Relaxed surfaces of ScTiAs (I4/mmm)

Miller indices refer to the conventional cell with roughly a = 3.8 Å, c = 14.7 Å. A slab's termination, or an adsorbate's site, needn't be the most stable one. Unless it was free, the lattice is the bulk crystal's, which may come from another functional.

A (112) slab (24 As, 24 Sc and 24 Ti atoms, net moment 6.4 μB), relaxed in r2SCAN:
72
Lattice="9.5225 0 0 3.4 8.8948 0 0 0 28.7751" pbc="T T F"
As 10.266 3.811 7.432
As 7.226 8.229 7.432
Sc 2.706 1.862 7.789
Sc 9.225 6.349 7.8
Ti 9.136 1.452 8.11
Ti 7.641 3.66 8.097
Ti 6.147 5.831 8.097
Ti 4.619 8.016 8.11
Sc 5.948 0.82 8.496
As 4.944 3.403 8.5
Sc 2.889 5.263 8.496
As 11.431 7.868 8.505
As 1.513 1.042 10.038
As 8 5.506 10.035
Sc 10.019 3.63 10.227
Sc 6.968 8.062 10.227
Ti 6.838 3.092 10.542
Ti 5.33 5.283 10.542
Ti 8.386 0.838 10.565
Ti 3.777 7.535 10.565
Sc 3.69 2.54 10.936
Sc 10.164 6.996 10.947
As 5.731 0.669 11.197
As 2.671 5.114 11.197
As 8.718 2.726 12.52
As 5.659 7.17 12.52
Sc 1.244 0.856 12.758
Sc 7.704 5.303 12.755
Ti 7.614 0.306 13.144
Ti 6.063 2.562 13.135
Ti 4.557 4.749 13.135
Ti 3.005 7.003 13.144
Sc 10.907 4.227 13.493
Sc 7.843 8.679 13.493
As 3.403 2.342 13.704
As 9.863 6.789 13.704
As 6.457 4.445 15.071
As 12.919 8.893 15.071
Sc 8.475 2.559 15.282
Sc 5.417 7.003 15.282
Ti 5.303 2.038 15.641
Ti 3.797 4.225 15.641
Ti 11.769 6.481 15.631
Ti 10.256 8.679 15.631
Sc 2.156 1.484 16.02
Sc 8.616 5.931 16.017
As 10.664 4.061 16.255
As 7.601 8.511 16.255
As 7.189 1.673 17.578
As 4.129 6.118 17.578
Sc 6.17 4.247 17.839
Sc 12.618 8.685 17.828
Ti 4.53 1.503 18.233
Ti 3.022 3.695 18.233
Ti 10.996 5.949 18.21
Ti 9.483 8.147 18.21
Sc 9.364 3.157 18.548
Sc 6.292 7.619 18.548
As 1.86 1.28 18.74
As 8.347 5.745 18.737
Sc 6.971 1.524 20.279
As 4.916 3.384 20.275
Sc 3.912 5.967 20.279
As 11.352 7.813 20.271
Ti 3.713 0.956 20.678
Ti 2.219 3.127 20.678
Ti 10.246 5.334 20.665
Ti 8.641 7.666 20.665
Sc 0.636 0.437 20.975
Sc 7.154 4.924 20.987
As 9.116 2.975 21.343
As 6.034 7.453 21.343

A (323) slab (40 As, 40 Sc and 40 Ti atoms, net moment 6.2 μB), relaxed in r2SCAN:
120
Lattice="9.5225 0 0 -2.2076 21.7811 0 0 0 25.2184" pbc="T T F"
Ti 1.075 1.117 7.736
Sc 5.885 2.91 7.669
Sc 4.781 13.738 7.682
As 6.884 5.414 7.843
As 5.733 16.279 7.823
As 8.029 1.265 8.047
Ti 2.756 3.268 8.034
As 6.936 12.175 8.04
Ti 1.515 13.962 8.146
Ti 3.103 16.249 8.472
Sc 9.003 3.736 8.604
Ti 4.266 5.383 8.56
Sc -0.664 7.199 8.619
Sc 7.853 14.647 8.579
Sc -1.821 18.03 8.616
As 0.474 9.693 8.812
As -0.677 20.562 8.843
As 1.546 5.522 8.981
Ti 5.77 7.571 9.017
As 0.443 16.401 8.968
Ti 4.57 18.389 9.083
Ti 6.205 20.743 9.296
Sc 2.563 8.021 9.535
Ti 7.368 9.927 9.455
Sc 1.464 18.908 9.548
Sc 3.497 0.623 9.592
Sc 2.445 11.478 9.56
Ti -0.569 12.038 9.756
As 4.591 3.105 9.989
As 4.63 9.797 10.014
As 3.474 14.025 9.985
As 3.528 20.68 10.043
Ti 0.291 0.966 10.149
Ti 1.91 3.192 10.501
Sc 5.67 12.388 10.504
Sc 6.763 1.487 10.553
Sc 6.618 4.917 10.602
Ti 0.82 14.138 10.624
Sc 5.518 15.821 10.601
Ti 3.414 5.332 11.036
As 7.637 7.484 10.971
Ti 2.388 16.303 11.018
As 6.503 18.413 10.964
As 7.692 14.144 11.191
As 8.791 3.254 11.255
Sc 0.293 5.812 11.528
Ti 4.971 7.501 11.54
Sc 0.171 9.253 11.548
Sc -0.835 16.698 11.529
Sc -0.968 20.144 11.605
Ti 3.866 18.451 11.67
As 2.249 0.933 12.028
Ti 6.461 9.646 12.015
As 1.192 11.808 11.961
Ti 5.451 20.658 11.987
As 2.329 7.571 12.2
As 1.192 18.475 12.192
Ti 8.051 11.799 12.429
Sc 3.368 10.124 12.532
Sc 2.245 21.024 12.526
Sc 4.285 2.697 12.686
Sc 3.2 13.578 12.693
Ti 9.124 1.022 12.79
As 5.323 5.25 13.018
As 4.252 16.127 13.026
Ti 1.191 3.175 13.203
As 5.403 11.888 13.19
Ti -0.006 13.944 13.232
As 6.461 1.013 13.257
Ti 1.579 16.151 13.549
Sc 6.412 14.458 13.613
Sc 7.481 3.568 13.67
Ti 2.682 5.32 13.678
Sc 7.36 7.009 13.69
Sc 6.28 17.904 13.69
As 8.384 9.567 13.963
As 7.276 20.458 14.027
As 0.015 5.337 14.248
Ti 4.239 7.489 14.182
Ti 3.057 18.299 14.201
As -1.059 16.189 14.255
Sc 1.034 7.904 14.616
Sc -0.073 18.782 14.618
Ti 4.625 20.464 14.594
Sc 1.983 0.433 14.714
Ti 5.742 9.629 14.718
Sc 0.89 11.334 14.665
Ti 7.362 11.855 15.07
As 3.022 3.024 15.204
As 3.062 9.716 15.23
As 1.917 13.923 15.176
As 1.971 20.577 15.234
Ti 8.222 0.783 15.463
Sc 4.155 12.198 15.627
Sc 5.208 1.343 15.659
Sc 5.09 4.8 15.684
Sc 3.981 15.694 15.671
Ti 0.284 2.894 15.763
Ti -0.76 13.859 15.922
Ti 0.875 16.213 16.135
Ti 1.882 5.25 16.201
As 6.106 7.299 16.238
As 5.002 18.201 16.25
As 7.178 3.128 16.406
As 6.122 14.04 16.375
Sc 8.317 5.622 16.599
Sc 8.171 9.085 16.614
Sc 7.266 16.572 16.602
Sc 7.115 19.955 16.639
Ti 3.386 7.438 16.659
Ti 2.342 18.353 16.746
Ti 3.93 20.64 17.073
As 0.716 0.646 17.179
Ti 4.897 9.553 17.184
As -0.376 11.556 17.171
As 0.769 7.407 17.375
As -0.288 18.323 17.395
Sc 1.767 9.911 17.55
Ti 6.578 11.704 17.482
Sc 0.664 20.865 17.536

A (101) slab (16 As, 16 Sc and 16 Ti atoms, net moment 2.1 μB), relaxed in r2SCAN with the first 18 atoms held:
48
Lattice="7.6357 0 0 1.9085 7.6077 0 0 0 28.9871" pbc="T T F"
Ti 3.817 1.43 11.771
Ti 7.637 1.443 11.828
Sc 3.818 6.521 12.453
Sc 7.636 6.527 12.452
As 7.635 3.832 13.149
As 3.818 3.791 13.161
Ti 1.88 1.916 13.646
Ti 5.756 1.915 13.648
As 3.819 0.04 14.134
As 1.91 7.606 14.146
Sc 1.909 4.911 14.842
Sc 5.728 4.918 14.842
Ti 3.819 2.401 15.524
Ti 7.635 2.388 15.467
Sc 3.819 7.485 16.148
Sc 7.636 7.479 16.149
As 3.817 4.79 16.845
As 7.636 4.749 16.857
Sc 1.908 3.001 7.555
Sc 5.739 2.988 7.557
Ti 3.843 0.506 8.044
Ti 7.635 0.49 8.053
Sc 3.796 5.584 8.748
Sc 7.635 5.57 8.756
As 7.639 2.806 9.5
As 3.821 2.858 9.478
Ti 1.96 0.942 9.938
Ti 5.676 0.942 9.943
As 5.724 6.644 10.428
As 1.908 6.697 10.43
Sc 1.907 3.967 11.124
Sc 5.724 3.958 11.132
Ti 1.919 2.86 17.334
Ti 5.717 2.86 17.336
As 3.819 0.971 17.906
As 7.635 0.992 17.894
Sc 1.905 5.883 18.525
Sc 5.731 5.878 18.527
Ti 3.817 3.405 19.175
Ti 7.636 3.41 19.214
Sc 1.901 0.873 20.07
Sc 5.735 0.87 20.073
As 3.816 5.742 20.512
As 7.637 5.737 20.523
Ti 1.937 3.923 21.06
Ti 5.7 3.925 21.057
As 3.818 2.153 21.494
As 7.636 2.166 21.509

A (312) slab (40 As, 40 Sc and 40 Ti atoms), relaxed in r2SCAN:
120
Lattice="12.2053 0 0 5.3035 14.7641 0 0 0 26.1745" pbc="T T F"
As 1.192 1.461 7.475
As 3.844 8.843 7.475
Sc 9.018 5.806 7.741
Sc 11.67 13.188 7.741
Ti 5.659 4.922 7.825
Ti 8.311 12.304 7.825
Ti 10.741 1.191 7.889
Ti 13.392 8.573 7.889
As 8.158 0.525 7.963
Sc 2.799 3.635 8.003
As 10.81 7.907 7.963
Sc 5.451 11.017 8.003
As 10.389 3.67 8.636
As 13.041 11.052 8.636
Ti 7.744 3.07 8.728
Ti 10.396 10.452 8.728
Sc 3.307 0.397 8.814
Ti 3.104 6.671 8.792
Sc 5.959 7.779 8.814
Ti 5.756 14.053 8.792
As 5.057 2.579 9.091
As 7.708 9.962 9.091
Sc 12.067 5.817 9.174
Sc 14.719 13.199 9.174
As 7.397 5.66 9.826
As 10.048 13.042 9.826
Sc 12.581 2.451 9.947
Sc 15.233 9.833 9.947
Ti 9.461 1.525 10.166
Ti 4.777 5.088 10.18
Ti 12.113 8.907 10.166
Ti 7.428 12.47 10.18
Sc 6.484 0.462 10.273
Sc 9.136 7.844 10.273
As 2.065 4.675 10.381
As 4.717 12.057 10.381
As 1.757 0.297 11.039
As 4.409 7.679 11.039
Sc 9.584 4.548 11.138
Sc 12.236 11.93 11.138
Ti 6.62 3.45 11.191
Ti 13.925 7.267 11.204
Ti 9.271 10.832 11.191
Ti 16.577 14.65 11.204
Sc 3.482 2.507 11.46
Sc 6.133 9.889 11.46
As 11.281 6.711 11.603
As 13.932 14.093 11.603
As 11.008 2.419 12.226
As 13.659 9.801 12.226
Sc 6.621 6.579 12.31
Sc 9.273 13.961 12.31
Ti 3.485 5.602 12.541
Ti 6.137 12.984 12.541
Ti 8.349 1.868 12.565
Ti 11.001 9.25 12.565
Sc 12.697 4.585 12.678
Sc 15.349 11.967 12.678
As 5.674 1.408 12.77
As 8.326 8.79 12.77
As 7.989 4.428 13.404
As 10.641 11.81 13.404
Sc 0.965 1.251 13.496
Sc 3.617 8.633 13.496
Ti 10.178 0.234 13.633
Ti 5.314 3.968 13.61
Ti 12.829 7.616 13.633
Ti 7.966 11.35 13.61
As 2.655 3.417 13.949
Sc 9.694 6.639 13.865
As 5.307 10.799 13.949
Sc 12.345 14.021 13.865
As 5.034 6.507 14.571
As 7.686 13.889 14.571
Sc 10.181 3.329 14.714
Sc 12.833 10.711 14.714
Sc 4.079 1.288 15.037
Ti 7.043 2.386 14.983
Ti 2.39 5.95 14.97
Sc 6.731 8.67 15.037
Ti 9.695 9.768 14.983
Ti 5.041 13.333 14.97
As 11.906 5.539 15.136
As 14.557 12.921 15.136
As 11.598 1.161 15.794
As 14.25 8.543 15.794
Sc 7.179 5.374 15.902
Sc 9.83 12.756 15.902
Ti 8.886 0.748 15.995
Ti 4.202 4.311 16.008
Ti 11.538 8.13 15.995
Ti 6.853 11.693 16.008
Sc 13.287 3.385 16.227
Sc 15.939 10.767 16.227
As 6.266 0.176 16.348
As 8.918 7.558 16.348
Sc 1.596 0.019 17.001
Sc 4.247 7.401 17.001
As 8.606 3.256 17.083
As 11.258 10.638 17.083
Ti 5.919 2.766 17.447
Sc 10.356 5.439 17.361
Ti 13.21 6.547 17.383
Ti 8.571 10.148 17.447
Sc 13.008 12.821 17.361
Ti 15.862 13.929 17.383
As 3.274 2.165 17.539
As 5.926 9.548 17.539
Sc 10.864 2.201 18.172
As 5.505 5.311 18.211
Sc 13.515 9.583 18.172
As 8.157 12.693 18.211
Ti 8.004 0.914 18.349
Ti 2.922 4.645 18.285
Ti 10.656 8.296 18.349
Ti 5.574 12.027 18.285
Sc 4.645 0.029 18.434
Sc 7.296 7.412 18.434
As 12.471 4.375 18.7
As 15.123 11.757 18.7

A (2 1 11) slab (40 As, 40 Sc and 40 Ti atoms), relaxed in r2SCAN:
120
Lattice="12.2053 0 0 3.5824 16.6935 0 0 0 27.5026" pbc="T T F"
As 4.398 1.7 7.532
Sc 5.966 3.852 7.784
Ti 1.615 1.381 8.117
As 6.835 6.361 8.481
Ti 2.909 3.529 8.609
As 8.634 14.832 8.605
Sc 6.491 0.357 8.657
Sc 8.325 8.647 8.735
Ti 4.234 5.911 9.144
Ti 3.514 0.088 9.476
As 1.595 5.705 9.478
As 9.178 11.125 9.497
Sc 12.234 3.435 9.582
Ti 5.438 8.376 9.623
Sc 10.674 13.475 9.644
As 7.474 2.728 9.685
Sc 9.018 5.013 9.686
Ti 6.577 10.782 10.091
Ti 4.795 2.396 10.189
As 3.943 10.447 10.45
Sc 2.464 8.101 10.538
Ti 7.721 13.285 10.467
As 9.833 7.48 10.646
As 11.65 15.861 10.616
Sc 4.145 16.589 10.58
Sc 9.725 1.421 10.677
As 2.134 2.106 10.669
Ti 6.043 4.82 10.671
Sc 11.315 9.817 10.674
Ti 7.187 7.144 11.136
Ti 8.966 15.627 11.185
Sc 4.732 12.937 11.5
Sc 12.075 6.131 11.633
Ti 8.373 9.576 11.64
As 12.179 12.265 11.618
As 6.29 15.245 11.591
As 10.512 3.857 11.715
Sc 2.952 4.557 11.654
As 4.54 6.844 11.683
Sc 13.831 14.527 11.674
Ti 6.652 1.178 11.766
Ti 9.476 12.001 12.062
Ti 7.886 3.538 12.282
As 12.863 8.595 12.61
Sc 5.317 9.337 12.622
Sc 14.425 10.876 12.585
As 6.879 11.655 12.619
Sc 3.55 0.965 12.713
As 5.183 3.235 12.745
Ti 9.013 5.892 12.748
Ti 10.771 14.336 12.694
As 11.078 0.229 12.808
Sc 12.659 2.49 12.816
Ti 10.221 8.304 13.222
Ti 11.989 16.624 13.262
Sc 5.965 5.703 13.728
As 7.539 7.992 13.701
Ti 11.335 10.656 13.657
As 3.043 13.299 13.687
Sc 7.694 14.093 13.685
Ti 9.635 2.304 13.846
As 1.225 4.969 13.801
Sc 2.799 7.258 13.774
Sc 4.652 15.562 13.817
As 9.303 16.355 13.815
Ti 12.562 13.031 14.24
Ti 10.748 4.657 14.281
Sc 8.31 10.471 14.686
As 9.891 12.732 14.695
Ti 11.956 7.069 14.754
As 3.581 9.726 14.757
Sc 5.214 11.996 14.79
Ti 13.78 15.318 14.809
As 1.885 1.306 14.883
Sc 6.544 2.085 14.918
Sc 3.447 3.624 14.88
As 8.106 4.366 14.892
Ti 13.083 9.423 15.221
Ti 11.493 0.96 15.441
Ti 14.317 11.783 15.736
As 4.224 6.117 15.82
Sc 5.812 8.404 15.848
As 10.457 9.104 15.787
Sc 10.72 15.127 15.829
As 8.79 0.696 15.885
Ti 12.595 3.385 15.862
Sc 8.894 6.83 15.869
As 6.056 14.41 15.911
Sc 4.032 0.024 16.002
Ti 3.38 14.028 16.318
Ti 1.577 5.816 16.367
Sc 9.654 3.144 16.829
Ti 2.721 8.14 16.831
As 6.63 10.855 16.833
Sc 11.244 11.54 16.825
As 11.136 5.482 16.856
Sc 8.201 13.065 16.922
As 12.901 13.793 16.886
Sc 6.301 4.859 16.965
Ti 4.625 16.369 17.035
As 4.821 2.514 17.053
Ti 3.969 10.565 17.314
Ti 2.187 2.18 17.411
Sc 11.951 7.947 17.816
As 13.496 10.233 17.818
Ti 3.327 4.585 17.88
Sc 8.735 9.526 17.92
Sc 13.877 16.18 17.859
As 11.791 1.836 18.005
As 7.169 7.256 18.025
Ti 5.25 12.873 18.026
Ti 4.53 7.05 18.358
Sc 12.644 4.314 18.768
Sc 14.478 12.604 18.845
Ti 5.854 9.431 18.893
As 3.712 14.822 18.897
As 1.929 6.6 19.021
Ti 7.149 11.58 19.385
Sc 2.798 9.109 19.718
As 4.366 11.26 19.97

A (105) slab (24 As, 24 Sc and 24 Ti atoms), relaxed in r2SCAN:
72
Lattice="7.6357 0 0 1.909 12.0551 0 0 0 29.6996" pbc="T T F"
As 5.732 7.116 7.547
As 1.909 7.187 7.608
Ti 5.706 4.382 7.994
Sc 3.823 8.943 8.213
Sc 7.634 8.948 8.208
Ti 3.799 5.97 8.957
Ti 7.667 5.981 8.971
As 1.908 10.287 9.742
As 5.728 10.248 9.777
Sc 3.837 3.008 9.936
Sc 7.617 3.015 9.957
Ti 5.726 7.531 10.221
Ti 1.908 7.589 10.274
Sc 1.915 0.159 10.436
Sc 5.721 0.179 10.408
As 1.912 4.864 10.576
As 5.728 4.869 10.609
Ti 3.796 9.116 11.359
Ti 7.659 9.116 11.359
As 7.638 1.248 12.147
As 3.818 1.278 12.113
Sc 3.811 5.986 12.273
Sc 7.646 5.988 12.265
Ti 1.91 10.599 12.464
Ti 5.731 10.647 12.503
Sc 1.911 3.172 12.789
Sc 5.729 3.17 12.789
As 1.911 7.898 12.942
As 5.729 7.918 12.898
Ti 1.937 0.07 13.669
Ti 5.702 0.064 13.666
As 3.819 4.271 14.5
As 7.638 4.295 14.462
Sc 3.823 9.033 14.573
Sc 7.634 9.03 14.582
Ti 3.822 1.56 14.835
Ti 7.635 1.604 14.864
Sc 1.908 6.186 15.127
Sc 5.732 6.19 15.118
As 1.912 10.949 15.2
As 5.728 10.925 15.237
Ti 1.885 3.095 16.031
Ti 5.755 3.1 16.034
As 3.819 7.322 16.757
As 7.637 7.302 16.801
Sc 3.819 12.048 16.91
Sc 7.637 12.049 16.911
Ti 3.821 4.621 17.236
Ti 7.635 4.573 17.196
Sc 1.92 9.234 17.427
Sc 5.72 9.231 17.434
As 3.82 1.916 17.552
As 7.639 1.887 17.587
Ti 1.935 6.103 18.34
Ti 5.707 6.104 18.341
As 3.818 10.356 19.124
As 7.638 10.35 19.091
Sc 1.906 3.005 19.263
Sc 5.736 2.985 19.292
Ti 3.822 7.631 19.426
Ti 7.64 7.689 19.479
Sc 3.84 0.15 19.743
Sc 7.62 0.156 19.764
As 7.638 4.972 19.923
As 3.822 4.933 19.958
Ti 1.931 9.25 20.743
Ti 5.699 9.238 20.728
Sc 1.908 6.277 21.486
Sc 5.732 6.272 21.491
Ti 7.66 10.838 21.705
As 3.821 8.033 22.092
As 7.634 8.104 22.152

A (217) slab (32 As, 32 Sc and 32 Ti atoms, net moment 1.7 μB), relaxed in r2SCAN:
96
Lattice="12.2053 0 0 1.4577 13.2663 0 0 0 25.5495" pbc="T T F"
As 10.875 5.696 7.625
Ti 4.252 9.86 7.614
As 5.487 12.259 7.585
Sc 3.354 1.582 7.978
Sc 10.198 8.244 7.974
Ti 2.927 12.181 8.248
Ti 8.408 5.711 8.399
Sc 1.176 9.684 8.531
Sc 6.47 3.058 8.638
As 5.7 5.65 8.657
As 12.5 12.298 8.671
As 1.677 3.578 8.837
Ti 7.005 8.002 8.751
As 8.528 10.218 8.843
Ti 0.331 1.244 8.854
Sc 0.936 6.286 9.057
Sc 7.726 12.909 9.101
Ti 11.199 3.727 9.296
Ti 5.915 10.393 9.529
Sc 4.105 7.7 9.729
Sc 9.473 1.044 9.756
As 8.656 3.658 10.077
As 3.282 10.324 10.113
Ti 10.231 5.945 10.242
Ti 4.671 12.681 10.162
As 4.746 1.655 10.279
As 11.615 8.299 10.256
Sc 3.931 4.318 10.354
Sc 10.766 10.948 10.363
Ti 8.861 8.259 10.726
Ti 2.055 1.759 10.837
Sc 7.063 5.693 11.114
Sc 1.669 12.35 11.127
As 11.589 1.744 11.331
As 6.234 8.355 11.346
Ti 0.766 4.072 11.362
Ti 7.729 10.633 11.443
As 2.36 6.307 11.499
As 9.199 12.94 11.489
Sc 6.97 2.318 11.823
Sc 1.603 8.945 11.823
Ti 6.541 12.95 12.135
Ti 11.96 6.41 12.236
Sc 10.044 3.734 12.462
Sc 4.675 10.38 12.478
As 9.25 6.384 12.722
Ti 10.66 8.684 12.722
As 3.875 13.036 12.729
Ti 3.934 2.04 12.828
As 5.344 4.34 12.828
As 12.177 10.954 12.821
Sc 9.919 0.344 13.072
Sc 4.55 6.989 13.088
Ti 2.633 4.314 13.314
Ti 9.511 11.04 13.415
Sc 0.785 1.779 13.727
Sc 7.624 8.406 13.726
Ti 6.864 0.09 14.107
As 12.233 4.416 14.051
As 6.852 11.05 14.061
As 8.36 2.369 14.203
Ti 1.623 6.652 14.188
As 3.005 8.979 14.218
Sc 7.53 5.031 14.435
Sc 2.177 11.64 14.423
Ti 12.539 8.965 14.712
Ti 5.733 2.465 14.824
Sc 10.662 6.406 15.196
Sc 5.286 13.042 15.186
As 2.979 2.425 15.294
Ti 4.362 4.779 15.308
As 9.848 9.069 15.27
As 11.312 0.4 15.437
Ti 11.38 11.309 15.387
As 5.938 7.066 15.473
Sc 10.489 3.024 15.821
Sc 5.121 9.68 15.794
Ti 8.678 0.331 16.02
Ti 3.395 6.996 16.254
Sc 8.325 11.081 16.448
Sc 1.452 4.437 16.493
As 6.066 0.505 16.706
As 12.917 7.146 16.712
Ti 2.057 9.48 16.695
Ti 7.589 2.722 16.798
As 8.894 5.074 16.892
Sc 8.124 7.666 16.912
As 3.551 11.693 16.879
Sc 1.212 1.04 17.018
Ti 6.186 5.013 17.151
Ti 13.125 11.81 17.301
Sc 4.396 2.48 17.575
Sc 11.24 9.142 17.572
Ti 10.342 0.864 17.936
As 3.719 5.028 17.925
As 10.565 11.731 17.965

A (301) slab (40 As, 40 Sc and 40 Ti atoms, net moment 4.6 μB), relaxed in r2SCAN with the first 44 atoms held:
120
Lattice="7.6357 0 0 -1.9105 22.1757 0 0 0 27.339" pbc="T T F"
Ti -0.03 21.519 11.422
Ti 3.846 21.517 11.424
As -0.001 1.316 11.592
As 3.818 1.273 11.589
Sc 0.001 4.089 11.833
Sc 3.818 4.082 11.832
Ti 5.726 6.683 12.028
Ti 1.91 6.676 12.086
Sc -0.001 9.27 12.28
Sc 3.818 9.276 12.282
As 0.001 12.043 12.522
As 3.818 12.086 12.524
Ti 1.879 14.017 12.69
Ti 5.755 14.015 12.691
As 3.817 15.947 12.857
As -0.002 15.99 12.86
Sc -0.001 18.763 13.101
Sc 3.817 18.756 13.1
Ti 5.725 21.357 13.296
Ti 1.909 21.35 13.354
Sc 1.909 1.768 13.548
Sc 5.728 1.775 13.55
As 1.91 4.541 13.789
As 5.727 4.584 13.792
Ti 0.029 6.514 13.959
Ti 3.789 6.516 13.958
As 5.726 8.445 14.125
As 1.908 8.488 14.128
Sc 1.909 11.261 14.369
Sc 5.726 11.255 14.368
Ti 3.818 13.848 14.622
Ti -0.001 13.855 14.564
Sc 1.908 16.442 14.816
Sc 5.727 16.449 14.817
As 1.909 19.215 15.057
As 5.726 19.259 15.06
Ti 0.028 21.188 15.227
Ti 3.788 21.19 15.226
As 0 0.944 15.393
As 3.817 0.987 15.396
Sc 0 3.753 15.636
Sc 3.819 3.76 15.637
Ti 1.908 6.354 15.831
Ti 5.728 6.347 15.89
As 1.906 20.136 7.437
As 5.728 20.121 7.452
Ti 3.847 21.944 7.596
Ti -0.033 21.958 7.593
As -0.002 1.689 7.801
As 3.819 1.678 7.794
Sc 0.01 4.438 8.08
Sc 3.81 4.429 8.078
Ti 1.915 7.026 8.206
Ti 5.724 7.052 8.196
Sc 0.031 9.633 8.531
Sc 3.785 9.643 8.53
As 0.001 12.416 8.723
As 3.815 12.425 8.712
Ti 1.873 14.341 8.889
Ti 5.76 14.333 8.878
As -0.002 16.244 9.069
As 3.817 16.237 9.053
Sc 0.007 19.075 9.059
Sc 3.808 19.068 9.054
Ti 1.907 21.75 9.484
Ti 5.725 21.751 9.518
Sc 1.914 2.137 9.763
Sc 5.722 2.128 9.762
As 1.911 4.933 9.976
As 5.726 4.887 9.966
Ti -0.05 6.859 10.122
Ti 3.867 6.86 10.122
As 1.909 8.782 10.319
As 5.724 8.845 10.291
Sc 1.913 11.592 10.558
Sc 5.722 11.607 10.565
Ti 3.821 14.179 10.744
Ti -0.005 14.177 10.791
Sc 5.72 16.749 11.001
Sc 1.913 16.753 11.003
As 5.725 19.538 11.175
As 1.908 19.568 11.182
Sc 3.815 8.942 16.104
Sc -0.004 8.954 16.108
As 0.001 11.781 16.342
As 3.816 11.723 16.356
Ti 1.968 13.7 16.529
Ti 5.668 13.697 16.529
As 0.001 15.63 16.675
As 3.821 15.675 16.684
Sc -0.006 18.437 16.903
Sc 3.823 18.446 16.902
Ti 1.906 21.02 17.135
Ti 5.728 21.017 17.177
Sc 1.905 1.431 17.359
Sc 5.732 1.415 17.352
As 1.908 4.24 17.593
As 5.727 4.174 17.625
Ti -0.056 6.153 17.779
Ti 3.87 6.157 17.778
As 1.909 8.07 17.902
As 5.725 8.125 17.92
Sc 1.87 10.937 18.189
Sc 5.742 10.944 18.176
Ti 3.836 13.535 18.473
Ti 0.013 13.567 18.456
Sc 1.907 16.151 18.574
Sc 5.737 16.159 18.576
As 1.911 18.929 18.86
As 5.723 18.939 18.875
Ti 0.032 20.845 19.028
Ti 3.784 20.866 19.024
As 0.005 0.595 19.208
As 3.815 0.606 19.197
Sc 0.034 3.382 19.38
Sc 3.783 3.387 19.38
Ti 1.907 6.006 19.698
Ti 5.721 6.001 19.703
Sc 0.014 8.579 19.778
Sc 3.805 8.585 19.782

A (103) slab (32 As, 32 Sc and 32 Ti atoms, net moment 0.1 μB), relaxed in r2SCAN:
96
Lattice="7.6357 0 0 -3.8195 18.6587 0 0 0 27" pbc="T T F"
Ti 3.806 1.22 7.512
Ti 0.008 1.316 7.56
As 3.823 17.193 7.825
As 1.907 7.792 7.867
As 5.725 7.787 7.879
As 0.005 17.21 7.895
Sc -0.001 6.103 8.816
Sc 3.817 6.13 8.848
Ti -0.014 9.239 8.886
Ti 3.828 9.228 8.913
Sc -1.916 15.502 8.882
Sc 1.923 15.502 8.881
Ti -1.965 18.641 8.978
Ti 1.967 18.647 8.975
Sc 1.918 3.164 9.096
Sc 5.722 3.167 9.082
Sc -0.032 12.563 9.165
Sc 3.838 12.585 9.185
As -1.913 10.864 10.093
As 1.907 10.883 10.068
As -0.002 1.546 10.224
As 3.821 1.511 10.191
Ti 1.894 8.187 10.477
Ti 5.738 8.163 10.509
Ti 3.811 17.488 10.526
Ti 0.004 17.459 10.575
As 5.727 5.44 10.767
As 1.905 5.458 10.787
As 0.005 14.761 10.783
As 3.819 14.802 10.826
Sc 3.819 3.748 11.875
Sc -0.003 3.756 11.884
Sc -1.914 13.058 11.875
Sc 1.913 13.054 11.872
Ti -0.01 6.982 12.013
Ti 3.824 6.996 11.999
Sc 0.003 10.244 12.035
Sc 3.81 10.245 12.03
Ti -1.874 16.295 12.032
Ti 1.87 16.292 12.037
Sc 1.914 0.874 12.109
Sc 5.721 0.88 12.119
As 1.908 8.545 13.185
As 5.723 8.565 13.191
As 3.818 17.831 13.211
As -0.003 17.866 13.241
Ti 1.914 5.818 13.504
Ti 5.721 5.845 13.461
Ti -0.006 15.139 13.497
Ti 3.821 15.111 13.539
As 1.91 3.09 13.76
As 5.725 3.125 13.79
As -0.001 12.412 13.815
As 3.82 12.391 13.808
Sc 0.005 1.418 14.881
Sc 3.812 1.423 14.893
Ti 0.037 4.665 14.963
Ti 3.78 4.66 14.97
Sc -1.903 10.712 14.969
Sc 1.904 10.713 14.964
Ti -1.918 13.961 15.001
Ti 1.918 13.974 14.987
Sc -0.006 7.903 15.128
Sc 3.821 7.898 15.125
Sc -1.912 17.209 15.125
Sc 1.91 17.201 15.118
As 1.902 6.196 16.217
As 5.724 6.155 16.173
As 0.002 15.5 16.216
As 3.817 15.516 16.232
Ti 1.902 3.498 16.426
Ti 5.732 3.47 16.475
Ti 0.013 12.771 16.522
Ti 3.805 12.792 16.489
As 1.904 0.786 16.811
As 5.729 0.752 16.777
As 0 10.074 16.931
As 3.82 10.093 16.906
Sc 1.94 8.393 17.835
Sc 5.705 8.373 17.815
Sc -0.01 17.796 17.901
Sc 3.82 17.786 17.923
Ti -0.061 2.31 18.025
Ti 3.871 2.318 18.021
Sc -0.017 5.456 18.119
Sc 3.824 5.457 18.118
Ti -1.92 11.727 18.086
Ti 1.921 11.717 18.113
Sc -1.915 14.823 18.15
Sc 1.914 14.851 18.184
As 1.901 3.749 19.105
As 0.001 13.168 19.132
As 3.818 13.166 19.121
As 5.719 3.764 19.175
Ti 5.719 0.984 19.44
Ti 1.92 1.082 19.49
